Relaxed structures from a DFT study of perovskite SrTiO3 with 1 Mg for Ti and 2 La for Sr in 4 formula units; lowest arrangement found, stress-free

They can include metastable forms, forms that only their symmetry keeps from distorting, and reference structures, such as a clean host or a free molecule. Many lattices were held, and may come from another functional. Learned potentials proposed many of the starting structures, and made any amorphous part.

A crystal, started in the perovskite structure (La2MgSr2Ti3O12), loosely relaxed in PBEsol with the lattice free:
{"group": "P-1", "cell": {"a": 5.503, "b": 5.556, "c": 7.771, "alpha": 90.19, "beta": 90.02, "gamma": 90.16}, "sites": [["La", "2i", 0.4861, 0.501, 0.2405], ["Mg", "1d", 0.5, 0, 0], ["O", "2i", 0.0142, 0.5608, 0.2543], ["O", "2i", 0.2315, 0.2475, 0.0293], ["O", "2i", 0.2391, 0.2431, 0.468], ["O", "2i", 0.268, 0.7295, 0.5384], ["O", "2i", 0.2686, 0.718, 0.9651], ["O", "2i", 0.4974, 0.9303, 0.2604], ["Sr", "2i", 0.0139, 0.9921, 0.7592], ["Ti", "1c", 0, 0.5, 0], ["Ti", "1f", 0.5, 0, 0.5], ["Ti", "1g", 0, 0.5, 0.5]]}

A crystal, started in the perovskite structure (2 La, 1 Mg, 12 O, 2 Sr and 3 Ti atoms), relaxed in PBEsol with the lattice free:
20
Lattice="3.9055 3.8971 0.0033 3.9142 -3.9058 0.0015 -0.0047 -0.0018 -7.814" pbc="T T T"
O 6.06 1.639 -7.809
La 0.098 0.049 -7.681
La 3.969 0.037 -7.673
O 3.937 2.099 -6.152
O 2.097 -0.083 -6.138
Mg 1.934 1.924 -5.799
O 3.818 -2.159 -5.652
O 5.626 0.026 -5.681
Ti 5.85 1.906 -5.745
Sr 3.861 -0.11 -3.901
Sr 7.714 -0.075 -3.908
O 2.161 1.735 -3.767
O 5.621 2.14 -3.837
O 3.846 -2.159 -2.124
O 5.645 -0.028 -2.085
Ti 1.977 1.934 -1.933
Ti 5.896 1.903 -1.899
O 2.07 -0.047 -1.604
O 3.874 2.073 -1.576
O 5.502 -1.793 -0.028

A crystal, started in the perovskite structure (2 La, 1 Mg, 12 O, 2 Sr and 3 Ti atoms), relaxed in r2SCAN+rVV10 with the lattice free:
20
Lattice="3.9006 3.9023 0.0054 3.92 -3.9218 0.0019 -0.0073 -0.0035 -7.821" pbc="T T T"
O 6.067 1.677 -7.813
La 0.05 0.013 -7.679
La 3.936 -0.011 -7.672
O 2.019 -0.083 -6.111
O 3.927 2.019 -6.142
Mg 1.928 1.922 -5.801
O 3.825 -2.084 -5.661
O 5.717 0.013 -5.705
Ti 5.844 1.901 -5.749
Sr 3.879 -0.096 -3.908
Sr 7.739 -0.065 -3.913
O 2.148 1.75 -3.774
O 5.611 2.111 -3.838
O 3.854 -2.128 -2.124
O 5.687 -0.03 -2.066
Ti 1.961 1.921 -1.94
Ti 5.88 1.893 -1.905
O 2.041 -0.046 -1.631
O 3.876 2.045 -1.586
O 5.532 -1.811 -0.022

A crystal, started in the perovskite structure (2 La, 1 Mg, 12 O, 2 Sr and 3 Ti atoms), relaxed in LDA with the lattice free:
20
Lattice="3.8596 3.8602 0.0044 3.8778 -3.8785 0.0021 -0.0065 -0.0023 -7.7364" pbc="T T T"
O 6.001 1.637 -7.723
La 0.07 0.037 -7.604
La 3.911 0.016 -7.595
O 2.042 -0.081 -6.065
O 3.888 2.043 -6.089
Mg 1.91 1.903 -5.74
Ti 5.782 1.886 -5.692
O 3.787 -2.109 -5.59
O 5.606 0.013 -5.625
Sr 3.824 -0.11 -3.866
Sr 7.631 -0.077 -3.874
O 5.551 2.112 -3.794
O 2.145 1.718 -3.738
O 3.819 -2.138 -2.103
O 5.6 -0.035 -2.057
Ti 1.936 1.908 -1.918
Ti 5.811 1.883 -1.885
O 2.047 -0.047 -1.594
O 3.841 2.043 -1.558
O 5.462 -1.786 -0.02
